Relaxed structures: Ibam Ba2ZnAs2(010) on F-43m InSb(110)

2 cells of Ba2ZnAs2(010) on 3 of InSb(110), with [001] along [001]; the film is strained by +0.6% and −0.2% in the plane and +0.0% along its normal. The learned potential PET-MAD placed the film on the substrate, for up to three pairs of terminations. DFT then relaxed up to 6 Å on each side of the interface, with the rest of the substrate held and the rest of the film rigid, and the same atoms of each slab alone.

The interface (32 As, 32 Ba, 30 In, 30 Sb and 16 Zn atoms), relaxed in r2SCAN+rVV10:
140
Lattice="0 6.5275 0 -13.847 0 0 0 0 61.44" pbc="T T F"
Sb -9.231 5.098 6.796
Sb -4.616 5.098 6.796
Sb 0 5.098 6.796
In -11.542 3.734 7.614
In -6.926 3.734 7.614
In -2.311 3.734 7.614
In -13.841 6.472 9.297
In -9.225 6.472 9.297
In -4.609 6.472 9.297
Sb -11.533 1.583 9.392
Sb -6.917 1.583 9.392
Sb -2.302 1.583 9.392
In -11.539 3.264 11.666
In -6.923 3.264 11.666
In -2.308 3.264 11.666
Sb -9.231 4.896 11.666
Sb -4.616 4.896 11.666
Sb 0 4.896 11.666
In -9.231 0 13.974
In -4.616 0 13.974
In 0 0 13.974
Sb -11.539 1.632 13.974
Sb -6.923 1.632 13.974
Sb -2.308 1.632 13.974
In -11.539 3.264 16.282
In -6.923 3.264 16.282
In -2.308 3.264 16.282
Sb -9.231 4.896 16.282
Sb -4.616 4.896 16.282
Sb 0 4.896 16.282
In -9.231 0 18.589
In -4.616 0 18.589
In 0 0 18.589
Sb -11.539 1.632 18.589
Sb -6.923 1.632 18.589
Sb -2.308 1.632 18.589
In -11.539 3.264 20.897
In -6.923 3.264 20.897
In -2.308 3.264 20.897
Sb -9.231 4.896 20.897
Sb -4.616 4.896 20.897
Sb 0 4.896 20.897
In -9.231 0 23.205
In -4.616 0 23.205
In 0 0 23.205
Sb -11.539 1.632 23.205
Sb -6.923 1.632 23.205
Sb -2.308 1.632 23.205
Sb -9.178 4.75 25.371
Sb -0.02 4.76 25.439
In -6.714 3.307 25.489
In -2.462 3.272 25.519
In -11.517 3.182 25.557
Sb -4.584 5.138 25.776
In -9.277 0.43 26.982
In -0.021 0.38 27.201
Sb -7.06 1.853 27.878
Sb -11.527 1.716 27.997
Sb -2.202 1.954 28.011
In -4.663 0.384 28.32
Ba -9.069 0.458 30.735
Ba -12.945 3.631 30.667
Ba -6.129 3.658 30.73
Ba -1.862 0.313 30.993
As -5.353 0.307 31.086
As -12.413 0.359 31.337
As -9.584 3.694 31.302
As -2.624 3.667 31.323
Zn -3.995 2.048 32.664
Zn -10.991 2.059 32.722
Zn -4.024 5.223 32.7
Zn -10.981 5.269 32.72
As -5.508 3.612 34.037
As -9.561 0.405 34.113
As -12.391 3.651 34.146
As -2.732 0.383 34.184
Ba -6.165 0.376 34.52
Ba -8.856 3.652 34.54
Ba -13.076 0.39 34.577
Ba -1.882 3.638 34.556
Ba -9.614 0.376 37.526
Ba -2.691 0.376 37.526
Ba -12.311 3.649 37.527
Ba -5.387 3.649 37.527
As -13.052 0.398 37.935
As -6.128 0.398 37.935
As -8.877 3.625 37.937
As -1.954 3.625 37.937
Zn -7.499 2.012 39.397
Zn -0.576 2.012 39.397
Zn -7.501 5.277 39.385
Zn -0.578 5.277 39.385
As -8.876 0.363 40.843
As -1.953 0.363 40.843
As -13.046 3.66 40.843
As -6.122 3.66 40.843
Ba -12.31 0.383 41.255
Ba -5.386 0.383 41.255
Ba -9.613 3.642 41.254
Ba -2.689 3.642 41.254
Ba -8.849 0.385 44.244
Ba -1.926 0.385 44.244
Ba -13.076 3.64 44.243
Ba -6.152 3.64 44.243
As -12.339 0.361 44.654
As -5.415 0.361 44.654
As -9.59 3.662 44.652
As -2.666 3.662 44.652
Zn -10.963 2.013 46.102
Zn -4.039 2.013 46.102
Zn -10.961 5.275 46.114
Zn -4.037 5.275 46.114
As -9.584 0.397 47.56
As -2.661 0.397 47.56
As -12.338 3.627 47.561
As -5.415 3.627 47.561
Ba -13.075 0.378 47.971
Ba -6.151 0.378 47.971
Ba -8.848 3.647 47.972
Ba -1.925 3.647 47.972
Ba -9.635 0.386 50.919
Ba -2.711 0.386 50.919
Ba -12.294 3.646 50.924
Ba -5.37 3.646 50.924
As -13.026 0.38 51.366
As -6.102 0.38 51.366
As -8.905 3.645 51.367
As -1.981 3.645 51.367
Zn -7.502 2.016 52.749
Zn -0.578 2.016 52.749
Zn -7.505 5.28 52.75
Zn -0.581 5.28 52.75
As -8.895 0.383 54.203
As -1.972 0.383 54.203
As -13.034 3.644 54.204
As -6.111 3.644 54.204
Ba -12.439 0.381 54.654
Ba -5.516 0.381 54.654
Ba -9.486 3.647 54.656
Ba -2.563 3.647 54.656

The strained slab of Ibam Ba2ZnAs2(010) alone (32 As, 32 Ba and 16 Zn atoms), relaxed in r2SCAN+rVV10:
80
Lattice="0 6.5275 0 -13.847 0 0 0 0 38.4" pbc="T T F"
Ba -8.954 0.363 7.306
Ba -2.031 0.363 7.306
Ba -12.965 3.628 7.305
Ba -6.041 3.628 7.305
As -12.381 0.364 7.731
As -5.457 0.364 7.731
As -9.539 3.627 7.731
As -2.616 3.627 7.731
Zn -10.96 1.995 9.172
Zn -4.037 1.995 9.172
Zn -10.96 5.259 9.173
Zn -4.037 5.259 9.173
As -9.562 0.363 10.581
As -2.639 0.363 10.581
As -12.359 3.628 10.581
As -5.435 3.628 10.581
Ba -13.093 0.365 10.992
Ba -6.17 0.365 10.992
Ba -8.828 3.626 10.993
Ba -1.904 3.626 10.993
Ba -9.613 0.357 13.977
Ba -2.689 0.357 13.977
Ba -12.309 3.63 13.978
Ba -5.386 3.63 13.978
As -13.05 0.379 14.386
As -6.127 0.379 14.386
As -8.875 3.606 14.389
As -1.952 3.606 14.389
Zn -7.497 1.992 15.848
Zn -0.574 1.992 15.848
Zn -7.499 5.258 15.837
Zn -0.576 5.258 15.837
As -8.875 0.344 17.295
As -1.951 0.344 17.295
As -13.044 3.641 17.294
As -6.121 3.641 17.294
Ba -12.308 0.364 17.706
Ba -5.385 0.364 17.706
Ba -9.611 3.622 17.705
Ba -2.688 3.622 17.705
Ba -8.848 0.366 20.695
Ba -1.924 0.366 20.695
Ba -13.074 3.621 20.694
Ba -6.151 3.621 20.694
As -12.337 0.342 21.106
As -5.414 0.342 21.106
As -9.588 3.643 21.103
As -2.665 3.643 21.103
Zn -10.961 1.994 22.554
Zn -4.038 1.994 22.554
Zn -10.959 5.256 22.565
Zn -4.036 5.256 22.565
As -9.583 0.378 24.011
As -2.659 0.378 24.011
As -12.337 3.608 24.012
As -5.413 3.608 24.012
Ba -13.073 0.359 24.422
Ba -6.149 0.359 24.422
Ba -8.846 3.628 24.424
Ba -1.923 3.628 24.424
Ba -9.633 0.367 27.371
Ba -2.709 0.367 27.371
Ba -12.292 3.627 27.376
Ba -5.369 3.627 27.376
As -13.024 0.361 27.817
As -6.101 0.361 27.817
As -8.903 3.626 27.819
As -1.98 3.626 27.819
Zn -7.5 1.997 29.201
Zn -0.576 1.997 29.201
Zn -7.503 5.261 29.202
Zn -0.579 5.261 29.202
As -8.894 0.364 30.654
As -1.97 0.364 30.654
As -13.033 3.625 30.655
As -6.109 3.625 30.655
Ba -12.437 0.362 31.106
Ba -5.514 0.362 31.106
Ba -9.485 3.628 31.107
Ba -2.561 3.628 31.107
